Relaxed structures from a DFT study of a Si vacancy near the interface of pseudomorphic Si0.5Ge0.5 on Si(001)

They can include metastable forms and reference structures, such as a clean host or a free molecule. Learned potentials proposed many of the starting structures, and made any amorphous part.

A periodic cell (Ge60Si179), relaxed in r2SCAN:
239
Lattice="12.174 0 0 0 12.174 0 0 0 33.1968" pbc="T T T"
Ge 7.909 0.595 0.699
Si 11.589 1.818 0.685
Si 3.044 3.021 0.74
Si 6.673 4.263 0.68
Ge 10.343 5.47 0.677
Ge 1.833 6.669 0.726
Si 5.465 7.962 0.698
Ge 9.116 9.161 0.711
Ge 0.627 10.31 0.71
Si 4.268 11.571 0.735
Ge 0.024 0.021 2.12
Si 3.653 1.207 2.12
Ge 7.25 2.452 2.116
Ge 10.994 3.627 2.108
Si 2.413 4.816 2.12
Ge 6.074 6.107 2.061
Ge 9.783 7.316 2.136
Si 1.227 8.496 2.132
Si 4.893 9.761 2.104
Si 8.48 10.961 2.133
Si 1.862 0.615 3.52
Si 5.444 1.792 3.524
Ge 9.124 3.043 3.528
Si 0.624 4.258 3.526
Ge 4.229 5.475 3.506
Ge 7.896 6.729 3.532
Si 11.633 7.88 3.523
Ge 3.056 9.149 3.514
Si 6.682 10.363 3.516
Ge 10.316 11.558 3.513
Ge 1.222 2.428 4.946
Ge 4.86 3.619 4.948
Si 0.02 6.065 4.891
Si 3.646 7.305 4.904
Si 7.284 8.563 4.901
Ge 10.989 9.702 4.909
Si 2.466 11.004 4.907
Si 6.081 12.172 4.905
Ge 9.723 1.213 4.995
Ge 8.492 4.873 4.968
Si 7.849 0.618 6.332
Ge 10.389 5.481 6.348
Ge 1.841 6.66 6.31
Ge 5.471 7.905 6.293
Ge 9.119 9.092 6.324
Ge 0.643 10.421 6.331
Si 4.266 11.596 6.279
Si 11.574 1.818 6.376
Si 3.034 3.056 6.367
Si 6.682 4.221 6.358
Ge 3.657 1.214 7.742
Si 7.261 2.416 7.721
Si 10.987 3.631 7.723
Si 2.461 4.854 7.747
Ge 1.201 8.525 7.729
Ge 4.849 9.778 7.702
Ge 8.549 10.989 7.725
Si 0.006 0.038 7.781
Ge 6.079 6.054 7.756
Si 9.719 7.282 7.758
Si 5.48 1.866 9.145
Ge 9.129 3.019 9.079
Si 7.92 6.696 9.123
Ge 6.697 10.37 9.148
Si 10.382 11.548 9.14
Si 1.82 0.617 9.154
Ge 0.624 4.247 9.152
Si 4.241 5.449 9.152
Ge 11.529 7.909 9.175
Ge 3.028 9.15 9.174
Ge 9.737 1.183 10.546
Si 4.831 3.645 10.533
Ge 8.52 4.875 10.516
Si 2.39 10.991 10.533
Ge 6.099 0.061 10.573
Si 1.263 2.418 10.552
Si 0.043 6.089 10.557
Ge 3.655 7.27 10.584
Ge 7.312 8.5 10.561
Si 10.919 9.753 10.555
Si 3.038 3.056 11.943
Ge 6.668 4.226 11.944
Ge 10.383 5.502 11.935
Ge 4.201 11.597 11.941
Si 7.931 0.619 11.996
Ge 11.614 1.801 11.953
Si 1.82 6.648 11.979
Si 5.488 7.896 11.963
Si 9.126 9.179 11.952
Ge 0.583 10.359 11.951
Si 3.612 1.255 13.323
Ge 4.88 9.735 13.345
Si 8.556 10.978 13.345
Si 7.331 2.425 13.361
Ge 10.992 3.66 13.377
Si 2.438 4.849 13.366
Ge 6.059 6.088 13.396
Ge 9.696 7.34 13.365
Ge 1.217 8.486 13.371
Si 12.15 12.159 13.392
Ge 5.446 1.819 14.717
Si 9.132 3.078 14.721
Ge 1.817 0.621 14.755
Si 0.646 4.271 14.772
Si 4.229 5.45 14.781
Si 7.901 6.669 14.779
Ge 11.529 7.945 14.829
Ge 3.074 9.08 14.818
Ge 6.74 10.382 14.764
Si 10.34 11.562 14.751
Ge 9.701 1.247 16.136
Si 4.886 3.648 16.145
Si 8.503 4.841 16.131
Si 6.093 0.039 16.167
Ge 1.22 2.467 16.223
Ge 12.163 6.051 16.215
Si 3.663 7.227 16.204
Ge 7.317 8.497 16.195
Si 10.934 9.809 16.198
Ge 2.461 10.969 16.221
Si 7.771 0.955 17.523
Si 6.797 3.938 17.478
Si 11.512 1.857 17.583
Si 3.122 3.031 17.576
Si 10.264 5.464 17.565
Si 1.842 6.675 17.588
Si 5.497 7.776 17.571
Si 9.111 9.259 17.578
Si 0.587 10.373 17.577
Si 4.343 11.561 17.581
Si 0.049 0.052 18.931
Si 2.392 4.82 18.937
Si 6.136 5.853 18.88
Si 9.701 7.351 18.903
Si 1.213 8.524 18.915
Si 4.915 9.677 18.91
Si 8.466 11.187 18.886
Si 3.912 1.273 18.957
Si 10.696 3.594 18.962
Si 1.954 0.653 20.258
Si 5.868 1.934 20.326
Si 8.747 2.917 20.331
Si 0.484 4.212 20.259
Si 4.262 5.419 20.275
Si 7.891 6.655 20.26
Si 11.549 7.907 20.266
Si 3.059 9.128 20.264
Si 6.722 10.373 20.269
Si 10.351 11.62 20.27
Si 1.218 2.432 21.624
Si 12.154 6.07 21.622
Si 3.668 7.285 21.61
Si 7.308 8.513 21.608
Si 10.942 9.752 21.608
Si 2.459 10.967 21.619
Si 6.124 0.01 21.661
Si 9.701 1.224 21.669
Si 4.915 3.634 21.665
Si 8.487 4.848 21.659
Si 11.565 1.827 22.993
Si 3.048 3.035 22.989
Si 10.343 5.455 22.995
Si 1.829 6.681 22.968
Si 5.481 7.919 22.983
Si 9.132 9.114 22.984
Si 0.608 10.355 22.965
Si 4.268 11.58 22.996
Si 7.928 0.565 23.059
Si 6.686 4.292 23.058
Si 2.443 4.87 24.347
Si 1.217 8.519 24.326
Si 4.874 9.742 24.348
Si 12.168 12.165 24.349
Si 3.646 1.218 24.36
Si 7.307 2.429 24.373
Si 10.965 3.645 24.363
Si 6.08 6.118 24.389
Si 9.738 7.291 24.35
Si 8.531 10.914 24.39
Si 1.819 0.606 25.715
Si 5.475 1.824 25.723
Si 9.138 3.034 25.727
Si 0.619 4.262 25.716
Si 4.253 5.485 25.727
Si 7.921 6.7 25.732
Si 11.571 7.908 25.704
Si 3.04 9.13 25.698
Si 6.691 10.33 25.73
Si 10.358 11.548 25.729
Si 9.745 1.206 27.085
Si 1.22 2.435 27.078
Si 4.869 3.652 27.081
Si 8.526 4.863 27.084
Si 0.003 6.089 27.077
Si 3.64 7.31 27.077
Si 7.305 8.515 27.096
Si 10.966 9.726 27.085
Si 2.435 10.952 27.068
Si 6.085 12.167 27.079
Si 7.91 0.602 28.44
Si 11.572 1.823 28.442
Si 3.045 3.043 28.441
Si 6.697 4.253 28.444
Si 10.352 5.475 28.441
Si 1.823 6.701 28.445
Si 5.471 7.901 28.439
Si 9.133 9.129 28.448
Si 0.618 10.345 28.439
Si 4.257 11.559 28.435
Si 0.015 -0.001 29.801
Si 3.651 1.213 29.798
Si 7.3 2.424 29.807
Si 10.962 3.648 29.804
Si 2.439 4.871 29.801
Si 6.078 6.076 29.802
Si 9.733 7.298 29.804
Si 1.22 8.528 29.807
Si 4.868 9.731 29.791
Si 8.523 10.958 29.807
Si 1.838 0.602 31.174
Si 5.467 1.823 31.169
Si 9.132 3.034 31.16
Si 0.621 4.252 31.162
Si 4.259 5.475 31.175
Si 7.899 6.692 31.162
Si 11.561 7.916 31.154
Si 3.051 9.13 31.165
Si 6.686 10.345 31.155
Si 10.358 11.571 31.154
Si 9.768 1.219 32.523
Si 1.237 2.432 32.537
Si 4.847 3.643 32.542
Si 8.486 4.851 32.509
Si 0.007 6.088 32.494
Si 3.67 7.314 32.529
Si 7.279 8.52 32.517
Si 10.956 9.745 32.505
Si 2.473 10.955 32.535
Si 6.058 12.161 32.519

A periodic cell (Ge60Si179, charge -2, net moment 2 μB), relaxed in r2SCAN:
239
Lattice="12.174 0 0 0 12.174 0 0 0 33.1968" pbc="T T T"
Ge 7.907 0.597 0.698
Si 11.587 1.819 0.683
Si 3.042 3.023 0.738
Si 6.672 4.266 0.679
Ge 10.342 5.472 0.675
Ge 1.831 6.672 0.723
Si 5.463 7.965 0.696
Ge 9.115 9.163 0.709
Ge 0.625 10.312 0.708
Si 4.266 11.573 0.732
Ge 0.022 0.022 2.12
Si 3.651 1.209 2.12
Ge 7.248 2.454 2.116
Ge 10.993 3.629 2.108
Si 2.412 4.819 2.12
Ge 6.072 6.11 2.062
Ge 9.783 7.318 2.138
Si 1.225 8.498 2.132
Si 4.89 9.764 2.104
Si 8.478 10.963 2.134
Si 1.86 0.617 3.522
Si 5.442 1.794 3.526
Ge 9.123 3.045 3.531
Si 0.623 4.261 3.528
Ge 4.227 5.478 3.509
Ge 7.896 6.732 3.536
Si 11.632 7.883 3.526
Ge 3.054 9.151 3.517
Si 6.679 10.365 3.518
Ge 10.315 11.559 3.517
Si 6.078 0.001 4.91
Si 0.02 6.068 4.897
Si 3.645 7.308 4.911
Si 7.281 8.566 4.905
Ge 10.989 9.704 4.916
Si 2.463 11.007 4.913
Ge 9.721 1.215 5
Ge 1.221 2.431 4.95
Ge 4.859 3.622 4.953
Ge 8.492 4.876 4.974
Si 7.846 0.621 6.339
Ge 1.84 6.665 6.321
Ge 5.47 7.908 6.301
Ge 9.115 9.096 6.332
Ge 0.642 10.422 6.342
Si 4.263 11.6 6.287
Si 11.572 1.822 6.382
Si 3.033 3.059 6.374
Si 6.681 4.224 6.365
Ge 10.389 5.483 6.357
Si 7.26 2.419 7.73
Si 10.986 3.631 7.736
Ge 1.2 8.528 7.746
Ge 4.848 9.782 7.712
Ge 8.546 10.993 7.736
Si 0.005 0.044 7.79
Ge 3.655 1.218 7.754
Si 2.459 4.854 7.757
Ge 6.078 6.056 7.765
Si 9.714 7.286 7.766
Ge 9.126 3.022 9.093
Si 7.918 6.698 9.136
Si 1.816 0.623 9.169
Si 5.48 1.869 9.158
Ge 0.624 4.246 9.167
Si 4.239 5.449 9.163
Ge 11.521 7.912 9.188
Ge 3.03 9.155 9.19
Ge 6.695 10.374 9.163
Si 10.38 11.556 9.15
Si 4.832 3.647 10.548
Ge 8.514 4.877 10.534
Si 2.395 11 10.549
Ge 6.1 0.067 10.59
Ge 9.735 1.187 10.564
Si 1.261 2.42 10.577
Si 0.031 6.088 10.57
Ge 3.657 7.27 10.595
Ge 7.311 8.503 10.576
Si 10.915 9.763 10.564
Si 7.93 0.625 12.021
Ge 11.605 1.81 11.98
Si 3.044 3.055 11.966
Ge 6.665 4.227 11.969
Ge 10.375 5.5 11.959
Si 1.813 6.647 11.98
Si 5.488 7.894 11.982
Si 9.125 9.192 11.967
Ge 0.582 10.369 11.958
Ge 4.205 11.606 11.965
Si 3.636 1.264 13.361
Si 7.327 2.427 13.392
Ge 10.962 3.658 13.417
Si 2.432 4.856 13.372
Ge 6.057 6.09 13.423
Ge 9.686 7.349 13.375
Ge 1.214 8.489 13.369
Ge 4.89 9.738 13.36
Si 8.553 10.984 13.37
Si 12.146 12.159 13.408
Ge 1.818 0.627 14.761
Ge 5.464 1.833 14.78
Si 9.106 3.073 14.782
Si 0.64 4.273 14.777
Si 4.217 5.443 14.8
Si 7.909 6.663 14.804
Ge 11.53 7.948 14.829
Ge 3.068 9.085 14.818
Ge 6.732 10.404 14.799
Si 10.336 11.582 14.779
Si 6.13 0.051 16.231
Ge 9.659 1.228 16.197
Ge 1.219 2.471 16.228
Si 4.911 3.685 16.191
Si 8.464 4.848 16.179
Ge 12.162 6.056 16.217
Si 3.663 7.24 16.205
Ge 7.314 8.5 16.201
Si 10.929 9.803 16.201
Ge 2.457 10.969 16.224
Si 11.516 1.853 17.582
Si 3.117 3.041 17.574
Si 6.781 3.983 17.587
Si 10.277 5.441 17.567
Si 1.844 6.682 17.586
Si 5.481 7.825 17.586
Si 9.124 9.212 17.592
Si 0.58 10.37 17.576
Si 4.322 11.586 17.585
Si 7.776 0.921 17.674
Si 0.011 0.036 18.932
Si 2.425 4.839 18.937
Si 6.127 5.926 18.864
Si 9.717 7.319 18.903
Si 1.211 8.526 18.916
Si 4.895 9.712 18.91
Si 8.471 11.112 18.88
Si 3.824 1.264 18.97
Si 10.778 3.606 18.977
Si 1.898 0.639 20.247
Si 5.804 1.91 20.2
Si 8.813 2.926 20.209
Si 0.536 4.229 20.247
Si 4.286 5.434 20.273
Si 7.897 6.655 20.259
Si 11.553 7.903 20.268
Si 3.052 9.132 20.266
Si 6.712 10.366 20.273
Si 10.326 11.603 20.272
Si 6.093 0.038 21.613
Si 9.706 1.258 21.624
Si 1.216 2.433 21.621
Si 4.913 3.596 21.611
Si 8.517 4.813 21.606
Si 12.164 6.069 21.622
Si 3.665 7.285 21.609
Si 7.306 8.509 21.604
Si 10.943 9.75 21.608
Si 2.446 10.969 21.619
Si 7.917 0.586 23
Si 11.556 1.819 22.976
Si 3.058 3.043 22.966
Si 6.694 4.269 22.996
Si 10.331 5.46 22.974
Si 1.83 6.684 22.97
Si 5.482 7.912 22.979
Si 9.128 9.118 22.979
Si 0.605 10.352 22.968
Si 4.276 11.573 22.977
Si 3.648 1.218 24.339
Si 7.306 2.429 24.344
Si 10.96 3.647 24.343
Si 2.44 4.862 24.338
Si 9.741 7.292 24.339
Si 1.217 8.519 24.328
Si 4.869 9.739 24.338
Si 12.17 12.172 24.342
Si 6.086 6.09 24.353
Si 8.522 10.94 24.355
Si 1.825 0.607 25.702
Si 5.477 1.824 25.703
Si 9.133 3.036 25.706
Si 0.611 4.263 25.703
Si 4.258 5.478 25.707
Si 7.916 6.694 25.71
Si 11.566 7.911 25.701
Si 3.042 9.126 25.696
Si 6.692 10.336 25.709
Si 10.349 11.555 25.71
Si 9.741 1.212 27.072
Si 1.218 2.436 27.065
Si 4.87 3.648 27.067
Si 8.523 4.862 27.07
Si 0 6.088 27.069
Si 3.644 7.302 27.065
Si 7.303 8.515 27.074
Si 10.96 9.734 27.073
Si 2.436 10.954 27.061
Si 6.084 12.17 27.064
Si 7.908 0.604 28.429
Si 11.57 1.825 28.43
Si 3.044 3.044 28.43
Si 6.696 4.253 28.433
Si 10.347 5.476 28.432
Si 1.824 6.698 28.435
Si 5.472 7.902 28.426
Si 9.128 9.13 28.435
Si 0.615 10.35 28.428
Si 4.259 11.561 28.426
Si 0.013 0.002 29.794
Si 3.65 1.215 29.79
Si 7.299 2.425 29.799
Si 10.96 3.649 29.795
Si 2.438 4.871 29.794
Si 6.079 6.078 29.792
Si 9.73 7.3 29.795
Si 1.219 8.529 29.795
Si 4.868 9.731 29.783
Si 8.52 10.959 29.797
Si 11.56 7.917 31.146
Si 6.685 10.346 31.15
Si 10.356 11.572 31.147
Si 1.837 0.605 31.168
Si 5.465 1.825 31.163
Si 9.131 3.035 31.154
Si 0.619 4.253 31.156
Si 4.259 5.477 31.169
Si 7.897 6.694 31.156
Si 3.049 9.132 31.157
Si 9.766 1.22 32.519
Si 1.236 2.433 32.534
Si 4.846 3.645 32.539
Si 8.485 4.853 32.505
Si 0.005 6.09 32.489
Si 3.668 7.317 32.523
Si 7.278 8.522 32.514
Si 10.955 9.746 32.5
Si 2.472 10.957 32.53
Si 6.056 12.163 32.515

A periodic cell (Ge60Si179, charge -3, net moment 1 μB), relaxed in r2SCAN:
239
Lattice="12.174 0 0 0 12.174 0 0 0 33.1968" pbc="T T T"
Ge 7.908 0.592 0.696
Si 11.588 1.814 0.68
Si 3.042 3.019 0.735
Si 6.672 4.263 0.677
Ge 10.344 5.468 0.674
Ge 1.831 6.668 0.722
Si 5.465 7.963 0.693
Ge 9.117 9.16 0.705
Ge 0.627 10.309 0.705
Si 4.267 11.57 0.73
Ge 0.026 0.023 2.122
Si 3.652 1.209 2.121
Ge 7.249 2.453 2.118
Ge 10.995 3.627 2.11
Si 2.412 4.816 2.122
Ge 6.072 6.109 2.062
Ge 9.783 7.318 2.14
Si 1.227 8.499 2.135
Si 4.892 9.764 2.104
Si 8.481 10.961 2.134
Si 1.862 0.628 3.528
Si 5.441 1.803 3.53
Ge 9.122 3.054 3.536
Si 0.622 4.269 3.534
Ge 4.224 5.487 3.514
Ge 7.893 6.741 3.539
Si 11.632 7.89 3.531
Ge 3.054 9.161 3.522
Si 6.68 10.374 3.52
Ge 10.316 11.567 3.519
Si 6.079 0.012 4.913
Si 0.018 6.078 4.904
Si 3.642 7.321 4.918
Si 7.28 8.579 4.911
Ge 10.99 9.714 4.921
Si 2.465 11.02 4.919
Ge 9.722 1.225 5.005
Ge 1.223 2.445 4.962
Ge 4.86 3.634 4.96
Ge 8.491 4.889 4.982
Si 7.845 0.639 6.345
Ge 1.836 6.685 6.332
Ge 5.466 7.93 6.311
Ge 9.114 9.115 6.339
Ge 0.642 10.442 6.349
Si 4.264 11.62 6.295
Si 11.571 1.839 6.393
Si 3.034 3.084 6.389
Si 6.679 4.246 6.377
Ge 10.385 5.505 6.368
Si 7.261 2.44 7.737
Si 10.983 3.652 7.744
Ge 4.846 9.807 7.727
Ge 8.545 11.014 7.743
Si 0.004 0.063 7.804
Ge 3.657 1.241 7.765
Si 2.464 4.885 7.777
Ge 6.078 6.084 7.78
Si 9.71 7.311 7.781
Ge 1.195 8.552 7.76
Ge 9.123 3.05 9.104
Si 1.818 0.649 9.181
Si 5.482 1.9 9.169
Ge 0.62 4.272 9.174
Si 4.244 5.495 9.192
Si 7.914 6.735 9.157
Ge 11.513 7.948 9.206
Ge 3.022 9.189 9.209
Ge 6.695 10.405 9.176
Si 10.375 11.583 9.164
Ge 8.51 4.909 10.545
Ge 6.106 0.1 10.603
Ge 9.73 1.215 10.578
Si 1.259 2.447 10.585
Si 4.836 3.682 10.561
Si 0.03 6.119 10.573
Ge 3.67 7.327 10.636
Ge 7.313 8.546 10.606
Si 10.901 9.799 10.592
Si 2.387 11.032 10.573
Si 7.928 0.665 12.045
Ge 11.604 1.84 11.989
Si 3.046 3.083 11.97
Ge 6.667 4.261 11.99
Ge 10.374 5.537 11.964
Si 1.81 6.682 11.986
Si 5.502 7.973 12.041
Si 9.112 9.251 12.016
Ge 0.562 10.419 11.986
Ge 4.213 11.633 11.976
Si 3.642 1.29 13.359
Si 7.333 2.466 13.42
Ge 10.952 3.69 13.415
Si 2.428 4.886 13.371
Ge 6.063 6.133 13.44
Ge 9.688 7.387 13.385
Ge 1.207 8.525 13.369
Ge 4.934 9.836 13.449
Si 8.55 11.053 13.436
Si 12.109 0.03 13.452
Ge 1.826 0.641 14.747
Ge 5.464 1.843 14.793
Si 9.13 3.079 14.804
Si 0.635 4.298 14.766
Si 4.208 5.481 14.797
Si 7.909 6.729 14.824
Ge 11.523 8.005 14.842
Ge 3.067 9.109 14.81
Si 10.293 11.701 14.873
Ge 6.758 10.58 14.957
Ge 1.224 2.483 16.197
Si 4.881 3.701 16.16
Si 8.493 4.885 16.156
Ge 12.166 6.093 16.199
Si 3.658 7.268 16.2
Ge 7.318 8.572 16.226
Si 10.895 9.86 16.216
Ge 2.433 10.97 16.208
Ge 9.487 1.299 16.379
Si 6.174 0.28 16.474
Si 11.527 1.851 17.526
Si 6.778 3.994 17.513
Si 3.105 3.032 17.555
Si 10.293 5.489 17.558
Si 1.849 6.69 17.577
Si 5.487 7.821 17.572
Si 9.093 9.324 17.638
Si 0.566 10.374 17.575
Si 4.295 11.559 17.569
Si 7.476 1.597 18.33
Si 6.143 5.914 18.849
Si 12.131 0.028 18.919
Si 3.65 1.179 18.936
Si 10.929 3.643 18.916
Si 2.455 4.84 18.915
Si 9.716 7.373 18.891
Si 1.209 8.524 18.909
Si 4.894 9.693 18.912
Si 8.4 11.257 18.935
Si 5.637 1.688 20.083
Si 9.037 2.812 20.052
Si 4.311 5.407 20.246
Si 7.921 6.619 20.231
Si 1.806 0.586 20.263
Si 0.608 4.231 20.252
Si 11.564 7.881 20.263
Si 3.055 9.101 20.259
Si 6.724 10.293 20.279
Si 10.316 11.532 20.277
Si 4.957 3.52 21.51
Si 8.518 4.703 21.481
Si 9.753 1.194 21.614
Si 1.219 2.408 21.622
Si 0.004 6.046 21.613
Si 3.673 7.248 21.597
Si 7.307 8.441 21.607
Si 10.959 9.706 21.616
Si 2.434 10.928 21.621
Si 6.071 12.117 21.611
Si 3.103 2.986 22.916
Si 6.718 4.194 22.922
Si 10.322 5.382 22.905
Si 7.915 0.56 22.956
Si 11.57 1.794 22.983
Si 1.841 6.65 22.963
Si 5.484 7.861 22.975
Si 9.131 9.072 22.966
Si 0.611 10.307 22.978
Si 4.261 11.527 22.985
Si 3.655 1.182 24.332
Si 7.314 2.387 24.319
Si 10.962 3.617 24.333
Si 2.469 4.811 24.299
Si 6.099 6.018 24.307
Si 9.736 7.223 24.295
Si 1.229 8.476 24.33
Si 4.872 9.692 24.333
Si 8.523 10.909 24.323
Si 0.004 12.138 24.338
Si 1.83 0.58 25.696
Si 5.487 1.791 25.689
Si 9.134 3.003 25.691
Si 0.63 4.227 25.675
Si 4.276 5.43 25.683
Si 7.918 6.643 25.68
Si 11.563 7.855 25.671
Si 3.049 9.089 25.697
Si 6.7 10.306 25.692
Si 10.347 11.523 25.692
Si 0.015 6.049 27.049
Si 3.661 7.259 27.049
Si 7.31 8.475 27.047
Si 10.958 9.69 27.044
Si 9.743 1.179 27.058
Si 1.222 2.408 27.056
Si 4.877 3.612 27.058
Si 8.527 4.827 27.057
Si 2.442 10.925 27.052
Si 6.091 12.137 27.052
Si 7.912 0.579 28.42
Si 11.57 1.8 28.419
Si 3.048 3.019 28.421
Si 6.7 4.227 28.425
Si 10.357 5.445 28.414
Si 1.834 6.67 28.419
Si 5.482 7.874 28.413
Si 9.131 9.097 28.416
Si 0.612 10.319 28.408
Si 4.264 11.538 28.418
Si 3.653 1.192 29.785
Si 7.302 2.401 29.793
Si 10.963 3.625 29.788
Si 2.443 4.849 29.788
Si 6.086 6.055 29.786
Si 9.739 7.273 29.781
Si 1.226 8.505 29.78
Si 4.874 9.707 29.771
Si 8.523 10.931 29.783
Si 0.013 12.149 29.78
Si 9.132 3.02 31.15
Si 0.62 4.237 31.149
Si 7.905 6.678 31.15
Si 11.566 7.901 31.135
Si 3.053 9.117 31.148
Si 6.688 10.331 31.142
Si 10.357 11.555 31.137
Si 1.836 0.587 31.16
Si 5.467 1.81 31.159
Si 4.263 5.463 31.164
Si 9.769 1.206 32.513
Si 1.237 2.42 32.528
Si 4.848 3.632 32.535
Si 8.488 4.84 32.503
Si 0.008 6.077 32.483
Si 3.671 7.305 32.519
Si 7.282 8.508 32.508
Si 10.96 9.732 32.491
Si 2.476 10.945 32.524
Si 6.059 12.149 32.51
